Relaxed structures from a DFT study of interstitial Ni at the threading mixed (a+c) dislocation in GaN (P63mc)

They can include metastable forms and reference structures, such as a clean host or a free molecule. Learned potentials proposed many of the starting structures, and made any amorphous part.

The defect in the dipole's cell (Ga336N336Ni, charge -2), relaxed in r2SCAN with forces of up to 0.10 eV/Å left:
673
Lattice="19.2073 -19.3712 2.4399 18.9034 19.3712 -3.2153 0 0 10.3674" pbc="T T T"
N 21.73 9.215 -1.765
N 17.027 11.969 -1.788
N 23.365 11.994 -1.775
N 20.215 11.978 -1.716
N 15.726 14.805 -1.668
N 18.841 14.761 -1.586
N 21.98 14.762 -1.598
Ga 28.049 7.449 -1.525
Ga 13.737 10.092 -1.475
Ga 26.462 10.163 -1.374
N 20.669 17.543 -1.383
N 17.504 17.576 -1.362
Ga 15.319 7.268 -1.35
Ga 26.622 4.716 -1.169
Ga 24.921 7.424 -1.217
Ga 16.927 10.103 -1.224
Ga 23.316 10.158 -1.171
Ga 15.419 12.932 -1.201
Ga 24.959 12.917 -1.171
Ga 18.561 7.344 -1.127
Ga 21.766 7.389 -1.089
Ga 20.138 10.129 -1.121
Ga 18.623 12.896 -1.064
Ga 21.807 12.908 -1.056
Ga 23.503 4.655 -0.974
Ga 28.581 2.076 -0.877
Ga 20.332 4.614 -0.932
Ga 17.284 15.692 -0.892
Ga 20.428 15.676 -0.882
Ga 25.421 1.935 -0.773
Ga 19.122 1.828 -0.655
Ga 22.276 1.873 -0.688
Ga 19.116 18.459 -0.658
Ga 35.34 0.973 -0.598
Ga 32.187 1.239 -0.646
N 32.574 4.786 -0.377
N 7.083 4.64 -0.272
Ga 12.846 0.543 -0.132
Ga 34.166 3.772 -0.119
N 10.362 4.576 -0.1
N 8.856 7.381 -0.058
Ga 9.886 0.847 0.039
Ga 3.58 0.925 0.077
Ga 6.742 0.919 0.056
N 10.5 10.154 0.116
N 29.561 4.795 0.243
N 12.128 7.312 0.247
Ga 16.774 -3.795 0.295
Ga 5.449 3.7 0.275
Ga 8.66 3.671 0.342
N 13.742 4.398 0.431
N 27.988 7.472 0.415
Ga 7.207 6.47 0.457
N 13.737 10.165 0.493
Ga 11.933 3.582 0.571
N 15.34 7.273 0.621
N 26.416 10.186 0.57
N 12.204 -4.77 0.721
N 31.931 -4.628 0.745
Ga 31.194 4.063 0.706
Ga 10.43 6.419 0.656
N 24.898 7.422 0.729
N 16.934 10.118 0.74
Ga 15.395 -6.585 0.82
Ga 31.458 -6.53 0.809
N 26.595 4.692 0.773
N 18.573 7.331 0.835
N 20.131 10.135 0.836
N 23.292 10.169 0.78
N 24.912 12.95 0.778
N 15.386 12.974 0.768
N 10.65 -7.435 0.881
N 17.121 4.504 0.922
Ga 29.612 6.597 0.868
N 21.764 7.379 0.865
Ga 12.083 9.208 0.904
N 18.599 12.918 0.896
N 21.774 12.931 0.898
N 20.352 4.586 1.027
N 23.512 4.633 0.976
Ga 13.68 6.294 1.045
N 33.544 -1.687 1.074
N 28.634 1.999 1.077
Ga 28.027 9.27 1.052
N 17.229 15.737 1.068
N 20.382 15.713 1.072
N 7.566 -7.386 1.24
Ga 13.844 -4.055 1.178
N 25.456 1.892 1.184
Ga 15.285 9.176 1.236
Ga 13.654 12.099 1.172
Ga 12.281 -6.582 1.329
N 9.238 -4.665 1.271
N 30.312 -0.579 1.316
N 32.225 1.323 1.295
N 15.991 1.649 1.334
N 19.144 1.787 1.303
N 22.3 1.844 1.268
Ga 26.509 6.529 1.289
Ga 24.89 9.248 1.338
N 19.086 18.505 1.295
N 27.297 -0.824 1.442
N 35.365 1.034 1.36
Ga 28.201 3.827 1.359
Ga 16.958 6.399 1.415
Ga 18.522 9.2 1.434
Ga 16.945 11.982 1.423
Ga 10.7 -9.24 1.493
N 6.189 -4.606 1.513
Ga 33.396 -3.608 1.476
N 24.183 -0.91 1.525
Ga 20.194 6.452 1.544
Ga 23.375 6.483 1.501
Ga 21.729 9.226 1.466
Ga 20.178 11.976 1.511
Ga 23.359 11.991 1.46
N 29.213 -3.559 1.649
N 11.203 -1.983 1.562
N 21.039 -0.955 1.602
Ga 15.572 3.526 1.565
Ga 25.129 3.742 1.629
Ga 18.771 14.746 1.646
Ga 21.944 14.748 1.635
Ga 15.555 14.808 1.593
N 8.071 -1.846 1.695
N 14.749 -1.362 1.688
N 17.875 -1.048 1.691
Ga 18.797 3.657 1.723
Ga 21.988 3.703 1.731
Ga 9.176 -6.503 1.782
N 26.111 -3.663 1.811
N 4.921 -1.826 1.786
Ga 35.17 -0.854 1.813
N 12.824 0.574 1.798
N 34.145 3.863 1.816
Ga 20.635 17.52 1.845
Ga 10.839 -3.82 1.85
N 22.962 -3.704 1.86
Ga 32.125 -0.638 1.868
Ga 27.118 1.041 1.881
Ga 30.329 1.38 1.937
Ga 17.47 17.548 1.861
N 19.834 -3.744 1.974
N 3.608 0.95 2.032
N 6.767 0.946 2.01
N 9.899 0.887 1.99
Ga 20.782 0.917 2.029
Ga 23.94 0.957 1.964
N 23.075 -14.723 2.132
N 21.601 -6.489 2.141
N 24.786 -6.466 2.093
Ga 7.787 -3.704 2.146
Ga 28.966 -1.685 2.1
Ga 17.649 0.84 2.076
Ga 33.832 2.004 2.129
N 19.905 -14.719 2.201
N 24.825 -11.972 2.246
N 23.258 -9.23 2.231
N 28.022 -6.431 2.213
N 16.75 -3.877 2.23
Ga 25.826 -1.784 2.231
Ga 14.646 0.585 2.236
N 5.476 3.725 2.233
N 21.628 -11.981 2.264
N 20.085 -9.249 2.339
N 26.474 -9.211 2.292
N 18.461 -6.537 2.345
Ga 4.668 -3.686 2.283
Ga 22.676 -1.834 2.302
N 8.689 3.705 2.305
N 16.785 -14.659 2.39
N 18.474 -11.97 2.428
Ga 30.846 -4.385 2.353
Ga 19.527 -1.878 2.395
Ga 12.874 -1.392 2.399
Ga 9.712 -0.997 2.391
N 7.234 6.492 2.418
Ga 27.772 -4.51 2.548
Ga 16.376 -2.031 2.511
Ga 3.372 -0.916 2.522
Ga 6.537 -0.923 2.47
N 11.96 3.602 2.526
N 31.082 3.793 2.521
Ga 19.618 -18.447 2.56
N 16.935 -9.255 2.607
Ga 21.451 -4.621 2.632
Ga 24.596 -4.583 2.561
N 10.465 6.435 2.622
Ga 21.481 -15.681 2.739
N 15.339 -11.934 2.749
N 31.265 -6.467 2.721
Ga 11.562 1.709 2.718
Ga 8.39 1.827 2.737
Ga 5.221 1.858 2.73
Ga 23.223 -7.369 2.794
Ga 26.426 -7.323 2.833
N 15.335 -6.558 2.758
Ga 18.367 -4.682 2.826
Ga 2.054 1.852 2.759
N 29.55 6.548 2.805
Ga 18.34 -15.677 2.851
Ga 20.063 -12.919 2.941
Ga 23.223 -12.904 2.852
Ga 21.693 -10.152 2.92
Ga 24.868 -10.122 2.891
Ga 20.079 -7.41 2.92
Ga 32.683 4.695 2.867
N 12.123 9.197 2.877
Ga 28.068 -10.126 3.038
N 13.789 -9.238 3.004
N 13.722 -3.774 2.995
Ga 7.104 4.624 2.951
N 13.739 6.298 3.023
N 27.978 9.247 2.993
Ga 18.55 -10.165 3.107
Ga 10.363 4.543 3.113
Ga 16.939 -12.891 3.178
N 12.209 -11.894 3.191
Ga 16.964 -7.44 3.218
Ga 29.647 -7.323 3.163
N 26.453 6.494 3.232
Ga 8.853 7.396 3.162
N 15.337 9.157 3.204
N 13.767 12.04 3.153
N 12.217 -6.524 3.269
Ga 15.31 -4.721 3.314
N 28.102 3.752 3.295
N 24.863 9.235 3.284
Ga 10.497 10.229 3.335
Ga 15.415 -10.145 3.441
N 10.643 -9.205 3.434
N 33.361 -3.42 3.401
N 16.989 6.376 3.38
N 18.546 9.192 3.395
N 21.726 9.217 3.418
N 16.997 11.988 3.389
N 23.36 11.996 3.409
N 15.536 3.523 3.513
Ga 29.705 4.744 3.486
N 20.187 6.429 3.501
N 23.341 6.456 3.45
Ga 12.082 7.311 3.456
N 20.202 11.983 3.467
Ga 13.835 -12.807 3.592
N 25.06 3.698 3.573
N 15.592 14.848 3.557
N 18.8 14.768 3.602
N 21.965 14.764 3.587
Ga 13.841 -7.446 3.663
N 9.114 -6.46 3.725
N 18.762 3.624 3.682
N 21.938 3.663 3.684
Ga 13.77 4.428 3.662
Ga 28.049 7.448 3.658
Ga 13.705 10.154 3.683
N 10.741 -3.736 3.785
N 35.17 -0.776 3.767
N 32.132 -0.557 3.803
N 27.046 1.007 3.833
Ga 15.309 7.289 3.828
Ga 26.462 10.162 3.81
N 20.662 17.543 3.801
N 17.491 17.582 3.819
Ga 12.27 -10.111 3.863
N 23.873 0.908 3.918
N 30.274 1.329 3.873
Ga 12.354 -4.726 3.968
N 28.905 -1.693 4.043
N 17.6 0.795 4.026
N 20.725 0.867 3.981
Ga 26.622 4.714 4.014
Ga 24.921 7.424 3.967
Ga 16.915 10.117 3.958
Ga 23.314 10.159 4.013
Ga 24.956 12.917 4.013
Ga 15.388 12.955 3.979
Ga 10.716 -7.418 4.126
N 7.719 -3.654 4.092
N 33.846 2.097 4.08
Ga 17.083 4.556 4.134
Ga 18.557 7.35 4.055
Ga 21.764 7.39 4.094
Ga 20.132 10.133 4.063
Ga 18.607 12.9 4.12
Ga 21.8 12.909 4.128
N 4.614 -3.646 4.233
N 25.772 -1.839 4.181
N 14.608 0.554 4.169
Ga 23.505 4.653 4.208
N 19.47 -1.935 4.348
N 22.616 -1.887 4.254
Ga 33.527 -1.692 4.332
N 12.819 -1.321 4.334
Ga 28.583 2.072 4.307
Ga 20.331 4.615 4.251
Ga 17.222 15.701 4.282
Ga 20.407 15.677 4.3
Ni 31.808 -3.861 4.359
N 6.482 -0.877 4.425
N 9.654 -0.945 4.35
Ga 25.429 1.925 4.407
N 19.646 -18.413 4.516
Ga 7.59 -7.388 4.481
Ga 9.267 -4.691 4.516
N 24.57 -4.625 4.513
N 27.816 -4.565 4.494
N 16.37 -2.112 4.46
N 3.327 -0.874 4.476
Ga 32.186 1.263 4.538
Ga 19.123 1.829 4.528
Ga 22.279 1.871 4.496
Ga 19.107 18.457 4.525
N 21.395 -4.667 4.581
Ga 30.318 -0.565 4.557
Ga 35.351 0.992 4.588
Ga 15.974 1.726 4.556
N 21.501 -15.656 4.692
N 23.197 -7.391 4.748
Ga 27.304 -0.786 4.675
N 11.5 1.79 4.675
N 2.014 1.895 4.712
N 5.182 1.897 4.684
N 8.352 1.873 4.693
N 18.35 -15.639 4.8
N 23.233 -12.889 4.806
N 24.875 -10.121 4.849
N 26.435 -7.343 4.799
N 18.284 -4.743 4.769
Ga 6.177 -4.622 4.75
Ga 11.151 -2.07 4.796
Ga 21.028 -0.921 4.831
Ga 24.181 -0.885 4.759
N 32.574 4.791 4.806
N 20.057 -12.901 4.89
N 21.676 -10.152 4.87
N 20.028 -7.433 4.867
Ga 8.039 -1.879 4.922
Ga 14.725 -1.278 4.926
Ga 17.862 -0.988 4.914
N 7.087 4.646 4.913
N 28.11 -10.108 5.005
Ga 26.167 -3.633 5.05
Ga 4.89 -1.849 5.015
N 16.912 -12.864 5.119
N 18.513 -10.164 5.051
N 29.746 -7.271 5.15
Ga 22.968 -3.675 5.089
Ga 29.392 -3.457 5.056
Ga 12.846 0.544 5.052
Ga 34.168 3.781 5.067
N 10.362 4.579 5.084
N 8.867 7.399 5.129
N 16.892 -7.471 5.16
Ga 19.833 -3.706 5.208
Ga 9.886 0.847 5.222
Ga 6.742 0.919 5.239
Ga 18.097 -17.504 5.27
Ga 24.791 -6.423 5.322
N 15.188 -4.813 5.251
Ga 3.582 0.926 5.261
N 10.539 10.206 5.306
Ga 19.956 -14.754 5.436
Ga 23.11 -14.746 5.362
N 15.36 -10.156 5.381
Ga 21.611 -6.459 5.374
Ga 28.039 -6.35 5.444
N 29.562 4.803 5.423
N 12.13 7.316 5.431
N 13.774 -12.83 5.53
Ga 21.661 -11.988 5.497
Ga 24.84 -11.968 5.473
Ga 23.272 -9.21 5.461
Ga 26.475 -9.175 5.516
Ga 16.777 -3.795 5.478
Ga 5.452 3.703 5.459
Ga 8.661 3.673 5.526
Ga 16.857 -14.714 5.629
Ga 20.116 -9.238 5.575
N 13.765 -7.479 5.602
Ga 18.488 -6.508 5.586
N 13.741 4.398 5.613
Ga 7.215 6.48 5.64
N 27.988 7.475 5.598
Ga 18.527 -11.989 5.667
N 13.764 10.133 5.653
N 12.208 -10.134 5.801
Ga 16.986 -9.265 5.849
Ga 11.933 3.582 5.754
Ga 10.433 6.423 5.839
N 15.345 7.264 5.8
N 26.417 10.187 5.754
N 12.204 -4.77 5.905
Ga 31.194 4.068 5.89
N 24.896 7.425 5.912
N 16.943 10.113 5.925
N 15.438 12.961 5.945
Ga 15.408 -11.969 5.991
Ga 15.396 -6.585 6.003
N 31.54 -4.386 6.016
N 26.591 4.703 5.955
N 18.574 7.328 6.018
N 21.763 7.381 6.048
N 20.134 10.136 6.019
N 23.293 10.171 5.963
N 24.914 12.95 5.961
N 10.65 -7.436 6.064
Ga 31.384 -6.261 6.14
N 17.121 4.5 6.104
Ga 29.614 6.602 6.051
Ga 12.098 9.212 6.085
N 18.614 12.919 6.08
N 21.779 12.932 6.081
Ga 13.848 -9.27 6.247
N 20.35 4.586 6.21
N 23.506 4.639 6.158
Ga 13.682 6.292 6.227
Ga 28.028 9.273 6.236
N 17.22 15.74 6.236
N 33.529 -1.661 6.297
N 28.622 2.024 6.258
Ga 13.765 12.011 6.343
N 20.38 15.714 6.254
Ga 12.278 -11.934 6.434
N 7.564 -7.386 6.424
Ga 13.844 -4.054 6.361
N 25.438 1.915 6.361
Ga 15.302 9.156 6.417
Ga 12.281 -6.582 6.513
N 9.237 -4.665 6.455
N 30.284 -0.522 6.49
N 35.366 1.041 6.547
N 32.221 1.35 6.48
N 15.99 1.648 6.518
N 19.142 1.787 6.486
N 22.295 1.847 6.451
Ga 28.198 3.846 6.54
Ga 26.508 6.536 6.472
Ga 24.891 9.25 6.522
N 19.077 18.502 6.479
N 27.251 -0.755 6.611
Ga 16.962 6.393 6.598
Ga 18.529 9.195 6.618
Ga 21.731 9.227 6.649
Ga 16.976 11.974 6.613
Ga 23.362 11.992 6.643
Ga 10.7 -9.241 6.676
N 6.184 -4.606 6.697
Ga 33.179 -3.555 6.712
N 11.202 -1.983 6.745
N 24.17 -0.903 6.709
Ga 15.573 3.524 6.749
Ga 20.195 6.451 6.728
Ga 23.373 6.487 6.684
Ga 20.188 11.976 6.695
Ga 15.559 14.793 6.745
N 21.033 -0.954 6.785
Ga 25.121 3.756 6.811
Ga 18.766 14.75 6.822
Ga 21.943 14.749 6.817
N 29.014 -3.381 6.871
N 8.07 -1.847 6.879
N 14.748 -1.362 6.871
N 17.872 -1.048 6.875
Ga 18.797 3.656 6.906
Ga 21.985 3.705 6.914
Ga 9.175 -6.504 6.966
Ga 10.838 -3.821 7.034
N 22.943 -3.704 7.04
N 26.059 -3.661 6.992
N 4.918 -1.827 6.97
Ga 35.164 -0.845 7.002
Ga 32.092 -0.611 7.047
N 12.823 0.573 6.982
N 34.145 3.869 7.003
Ga 17.462 17.54 7.044
Ga 20.631 17.52 7.028
Ga 23.934 0.962 7.145
Ga 27.092 1.081 7.06
Ga 30.318 1.409 7.117
N 18.067 -17.442 7.224
N 19.827 -3.744 7.157
N 3.607 0.948 7.216
N 6.766 0.944 7.194
N 9.898 0.886 7.173
Ga 20.779 0.917 7.211
N 23.077 -14.721 7.316
N 21.603 -6.49 7.326
N 24.792 -6.467 7.281
Ga 7.784 -3.705 7.33
Ga 28.913 -1.604 7.292
Ga 17.648 0.839 7.26
Ga 33.833 2.011 7.311
N 19.909 -14.716 7.385
N 21.631 -11.98 7.447
N 24.83 -11.967 7.43
N 23.262 -9.23 7.414
N 28.055 -6.41 7.413
N 16.748 -3.877 7.413
Ga 25.821 -1.78 7.398
Ga 14.645 0.585 7.42
N 5.475 3.723 7.416
N 20.087 -9.249 7.522
N 26.485 -9.2 7.477
N 18.462 -6.537 7.529
Ga 4.66 -3.687 7.466
Ga 22.669 -1.834 7.482
N 8.689 3.703 7.488
N 16.788 -14.654 7.573
N 18.476 -11.968 7.612
Ga 19.523 -1.878 7.578
Ga 12.873 -1.393 7.582
Ga 9.711 -0.998 7.575
N 7.232 6.49 7.6
Ga 19.622 -18.444 7.744
Ga 24.573 -4.583 7.742
Ga 27.783 -4.476 7.71
Ga 16.374 -2.031 7.694
Ga 3.368 -0.917 7.706
Ga 6.535 -0.924 7.653
N 11.96 3.6 7.709
N 31.077 3.798 7.705
N 16.936 -9.255 7.791
Ga 21.441 -4.622 7.815
N 10.465 6.431 7.806
Ga 21.483 -15.679 7.922
N 15.34 -11.932 7.933
N 15.336 -6.557 7.942
Ga 11.561 1.707 7.901
Ga 8.389 1.825 7.92
Ga 2.053 1.851 7.942
Ga 5.22 1.857 7.913
Ga 18.344 -15.671 8.035
Ga 23.227 -12.901 8.035
Ga 23.228 -7.371 7.977
Ga 26.449 -7.309 8.016
Ga 18.364 -4.683 8.01
N 29.549 6.55 7.989
Ga 20.066 -12.916 8.125
Ga 21.696 -10.151 8.103
Ga 24.878 -10.115 8.074
Ga 20.079 -7.411 8.103
N 31.438 -6.334 8.141
Ga 7.102 4.621 8.134
Ga 32.681 4.696 8.052
N 12.132 9.189 8.062
Ga 28.093 -10.095 8.215
N 13.79 -9.237 8.187
N 13.722 -3.773 8.178
N 13.742 6.29 8.206
N 27.978 9.248 8.176
Ga 18.551 -10.164 8.29
Ga 29.73 -7.245 8.345
Ga 10.362 4.539 8.296
Ga 8.85 7.388 8.342
N 13.89 11.924 8.302
Ga 16.94 -12.887 8.361
N 12.209 -11.89 8.374
Ga 16.965 -7.44 8.402
N 26.453 6.496 8.416
N 15.36 9.121 8.39
N 12.218 -6.523 8.452
Ga 15.309 -4.72 8.498
N 28.101 3.757 8.478
N 24.865 9.235 8.468
Ga 10.485 10.197 8.513
Ga 15.416 -10.143 8.624
N 10.643 -9.203 8.617
N 16.997 6.364 8.564
N 23.342 6.457 8.634
Ga 12.083 7.301 8.639
N 18.556 9.183 8.578
N 33.217 -3.54 8.663
N 15.536 3.52 8.697
Ga 29.704 4.748 8.672
N 20.19 6.426 8.684
Ga 13.835 -12.803 8.776
Ga 13.842 -7.445 8.846
N 25.058 3.705 8.758
Ga 13.769 4.422 8.846
N 9.115 -6.46 8.909
N 18.764 3.621 8.866
N 21.938 3.664 8.868
Ga 12.271 -10.108 9.046
N 10.741 -3.735 8.968
N 35.143 -0.808 8.952
N 32.1 -0.595 8.985
N 27.034 1.029 9.021
N 23.868 0.915 9.102
N 30.276 1.335 9.061
Ga 12.354 -4.726 9.151
Ga 31.451 -4.358 9.165
N 28.85 -1.628 9.247
N 17.599 0.794 9.21
N 20.723 0.868 9.165
Ga 10.717 -7.417 9.309
N 7.719 -3.654 9.275
N 33.84 2.083 9.262
Ga 17.087 4.55 9.32
N 4.613 -3.645 9.416
N 22.605 -1.886 9.437
N 25.75 -1.827 9.359
N 14.607 0.553 9.353
N 19.465 -1.935 9.532
Ga 33.492 -1.743 9.493
N 12.819 -1.322 9.517
N 9.653 -0.946 9.534
N 16.368 -2.113 9.644
N 6.481 -0.877 9.608
N 19.644 -18.414 9.701
Ga 7.591 -7.387 9.665
Ga 9.267 -4.691 9.7
N 24.533 -4.628 9.699
N 27.71 -4.563 9.681
N 3.324 -0.874 9.66
Ga 15.973 1.724 9.74
N 21.382 -4.669 9.765
Ga 30.294 -0.552 9.751
N 21.501 -15.657 9.876
N 23.193 -7.394 9.931
Ga 6.177 -4.621 9.933
Ga 24.165 -0.879 9.937
Ga 27.264 -0.761 9.863
N 11.499 1.789 9.858
N 2.011 1.893 9.896
N 5.179 1.895 9.867
N 8.352 1.871 9.876
N 18.35 -15.638 9.984
N 23.233 -12.89 9.989
N 24.874 -10.123 10.032
N 26.43 -7.349 9.98
N 18.279 -4.744 9.954
Ga 29.303 -3.467 9.96
Ga 11.151 -2.07 9.98
Ga 21.021 -0.919 10.014
N 20.057 -12.901 10.074
N 21.675 -10.154 10.054
N 20.026 -7.435 10.05
Ga 8.039 -1.879 10.106
Ga 14.723 -1.279 10.11
Ga 17.859 -0.987 10.098
N 18.513 -10.164 10.235
N 28.107 -10.115 10.182
Ga 26.109 -3.623 10.217
Ga 4.889 -1.848 10.198
N 16.912 -12.862 10.302
N 16.891 -7.472 10.344
N 29.739 -7.295 10.315
Ga 22.947 -3.672 10.274
N 15.186 -4.813 10.435
Ga 19.825 -3.705 10.392
Ga 18.097 -17.502 10.455
Ga 23.109 -14.747 10.545
Ga 24.785 -6.426 10.501
Ga 19.956 -14.754 10.62
N 15.36 -10.156 10.565
Ga 23.271 -9.212 10.644
Ga 21.608 -6.46 10.557
Ga 28.02 -6.349 10.614
N 13.773 -12.829 10.714
Ga 21.661 -11.989 10.68
Ga 24.839 -11.97 10.656
Ga 26.472 -9.18 10.697
Ga 16.858 -14.711 10.814
Ga 20.116 -9.239 10.759
N 13.765 -7.479 10.786
Ga 18.486 -6.508 10.77
Ga 18.527 -11.988 10.851
N 12.208 -10.133 10.985
Ga 16.986 -9.266 11.033
Ga 15.408 -11.969 11.174
Ga 13.848 -9.27 11.431
Ga 12.278 -11.933 11.618
N 18.058 -17.452 12.409
